Relaxed structures from a DFT study of NO adsorbed on bare Ir(111)

They can include metastable forms and reference structures, such as a clean host or a free molecule. Learned potentials proposed many of the starting structures, and made any amorphous part.

A slab (Ir64NO), relaxed in rev-vdW-DF2 with the first 32 atoms held:
66
Lattice="10.9141 0 0 -5.4571 9.4519 0 0 0 24.156" pbc="T T F"
Ir 0 1.575 5.033
Ir 2.729 1.575 5.033
Ir 5.457 1.575 5.033
Ir 8.186 1.575 5.033
Ir -1.364 3.938 5.033
Ir 1.364 3.938 5.033
Ir 4.092 3.938 5.033
Ir 6.821 3.938 5.033
Ir -2.729 6.302 5.033
Ir 0 6.302 5.033
Ir 2.729 6.302 5.033
Ir 5.457 6.302 5.033
Ir -4.092 8.664 5.033
Ir -1.364 8.664 5.033
Ir 1.364 8.664 5.033
Ir 4.092 8.664 5.033
Ir 1.364 0.788 7.26
Ir 4.092 0.788 7.26
Ir 6.821 0.788 7.26
Ir 9.55 0.788 7.26
Ir 0 3.15 7.26
Ir 2.729 3.15 7.26
Ir 5.457 3.15 7.26
Ir 8.186 3.15 7.26
Ir -1.364 5.514 7.26
Ir 1.364 5.514 7.26
Ir 4.092 5.514 7.26
Ir 6.821 5.514 7.26
Ir -2.729 7.877 7.26
Ir 0 7.877 7.26
Ir 2.729 7.877 7.26
Ir 5.457 7.877 7.26
Ir -1.361 2.361 9.447
Ir 1.369 2.364 9.445
Ir 6.827 2.36 9.449
Ir -2.723 4.723 9.449
Ir 5.464 4.722 9.447
Ir 1.369 7.086 9.44
Ir -2.721 9.448 9.444
Ir 5.459 9.447 9.445
Ir 4.098 2.361 9.452
Ir 0.015 4.731 9.457
Ir 2.731 4.731 9.453
Ir -4.088 7.085 9.452
Ir -1.349 7.089 9.456
Ir 4.09 7.085 9.453
Ir 0.008 9.44 9.456
Ir 2.732 9.437 9.457
Ir 0 1.576 11.635
Ir 2.727 1.575 11.635
Ir 5.465 1.578 11.638
Ir 8.187 1.575 11.637
Ir -1.363 3.938 11.637
Ir 1.37 3.891 11.634
Ir 4.101 3.937 11.638
Ir 6.828 3.935 11.638
Ir -2.727 6.293 11.638
Ir 5.462 6.295 11.638
Ir -4.093 8.666 11.635
Ir -1.408 8.69 11.634
Ir 4.137 8.683 11.634
Ir -0.041 6.275 11.718
Ir 2.777 6.273 11.719
Ir 1.366 8.713 11.718
N 1.365 7.089 12.997
O 1.372 7.086 14.212

A slab (Ir64NO), relaxed in vdW-DF2 with the first 32 atoms held:
66
Lattice="11.2731 0 0 -5.6365 9.7628 0 0 0 24.9504" pbc="T T F"
Ir 0 1.627 5.198
Ir 2.818 1.627 5.198
Ir 5.637 1.627 5.198
Ir 8.455 1.627 5.198
Ir -1.409 4.068 5.198
Ir 1.409 4.068 5.198
Ir 4.227 4.068 5.198
Ir 7.045 4.068 5.198
Ir -2.818 6.509 5.198
Ir 0 6.509 5.198
Ir 2.818 6.509 5.198
Ir 5.637 6.509 5.198
Ir -4.227 8.949 5.198
Ir -1.409 8.949 5.198
Ir 1.409 8.949 5.198
Ir 4.227 8.949 5.198
Ir 1.409 0.814 7.499
Ir 4.227 0.814 7.499
Ir 7.045 0.814 7.499
Ir 9.864 0.814 7.499
Ir 0 3.254 7.499
Ir 2.818 3.254 7.499
Ir 5.637 3.254 7.499
Ir 8.455 3.254 7.499
Ir -1.409 5.695 7.499
Ir 1.409 5.695 7.499
Ir 4.227 5.695 7.499
Ir 7.045 5.695 7.499
Ir -2.818 8.136 7.499
Ir 0 8.136 7.499
Ir 2.818 8.136 7.499
Ir 5.637 8.136 7.499
Ir 1.411 2.445 9.749
Ir 1.411 7.322 9.745
Ir -2.814 9.76 9.748
Ir 5.634 9.76 9.749
Ir -1.409 2.441 9.753
Ir 4.229 2.441 9.759
Ir 7.048 2.439 9.754
Ir -2.816 4.88 9.754
Ir 0.014 4.891 9.766
Ir 2.816 4.891 9.761
Ir 5.641 4.879 9.752
Ir -4.227 7.32 9.759
Ir -1.395 7.324 9.763
Ir 4.218 7.319 9.761
Ir 2.817 9.746 9.765
Ir 0.006 9.75 9.763
Ir -0.004 1.629 12.015
Ir 2.815 1.628 12.017
Ir 5.644 1.631 12.019
Ir 8.454 1.628 12.019
Ir 1.412 4.012 12.015
Ir -1.41 4.069 12.019
Ir 4.233 4.068 12.021
Ir 7.05 4.066 12.02
Ir -2.818 6.5 12.019
Ir 5.64 6.504 12.021
Ir -4.23 8.952 12.016
Ir -1.465 8.982 12.016
Ir 4.277 8.974 12.015
Ir -0.061 6.475 12.115
Ir 2.885 6.47 12.116
Ir 1.408 9.02 12.115
N 1.412 7.321 13.394
O 1.409 7.324 14.619

A slab (Ir64NO), relaxed in RPBE with the first 32 atoms held:
66
Lattice="10.9911 0 0 -5.4956 9.5186 0 0 0 24.3264" pbc="T T F"
Ir 0 1.586 5.068
Ir 2.748 1.586 5.068
Ir 5.496 1.586 5.068
Ir 8.244 1.586 5.068
Ir -1.373 3.966 5.068
Ir 1.373 3.966 5.068
Ir 4.121 3.966 5.068
Ir 6.869 3.966 5.068
Ir -2.748 6.346 5.068
Ir 0 6.346 5.068
Ir 2.748 6.346 5.068
Ir 5.496 6.346 5.068
Ir -4.121 8.725 5.068
Ir -1.373 8.725 5.068
Ir 1.373 8.725 5.068
Ir 4.121 8.725 5.068
Ir 1.373 0.794 7.311
Ir 4.121 0.794 7.311
Ir 6.869 0.794 7.311
Ir 9.617 0.794 7.311
Ir 0 3.173 7.311
Ir 2.748 3.173 7.311
Ir 5.496 3.173 7.311
Ir 8.244 3.173 7.311
Ir -1.373 5.553 7.311
Ir 1.373 5.553 7.311
Ir 4.121 5.553 7.311
Ir 6.869 5.553 7.311
Ir -2.748 7.932 7.311
Ir 0 7.932 7.311
Ir 2.748 7.932 7.311
Ir 5.496 7.932 7.311
Ir -1.369 2.377 9.511
Ir 1.38 2.381 9.508
Ir 4.128 2.377 9.516
Ir 6.875 2.375 9.512
Ir -2.741 4.756 9.512
Ir 0.016 4.764 9.521
Ir 2.75 4.764 9.517
Ir 5.503 4.755 9.51
Ir -4.116 7.135 9.516
Ir -1.358 7.138 9.52
Ir 1.379 7.136 9.503
Ir 4.119 7.135 9.517
Ir -2.739 9.514 9.508
Ir 0.009 9.505 9.52
Ir 2.752 9.502 9.521
Ir 5.497 9.513 9.508
Ir 0.001 1.586 11.713
Ir 2.747 1.585 11.714
Ir 5.506 1.589 11.716
Ir 8.245 1.586 11.716
Ir 1.381 3.916 11.712
Ir -1.372 3.966 11.716
Ir 4.13 3.966 11.717
Ir 6.877 3.962 11.717
Ir -2.744 6.336 11.716
Ir 5.501 6.339 11.717
Ir -4.121 8.727 11.713
Ir 4.169 8.745 11.712
Ir -1.419 8.752 11.712
Ir -0.036 6.322 11.802
Ir 2.793 6.32 11.803
Ir 1.377 8.769 11.802
N 1.375 7.139 13.103
O 1.381 7.136 14.321
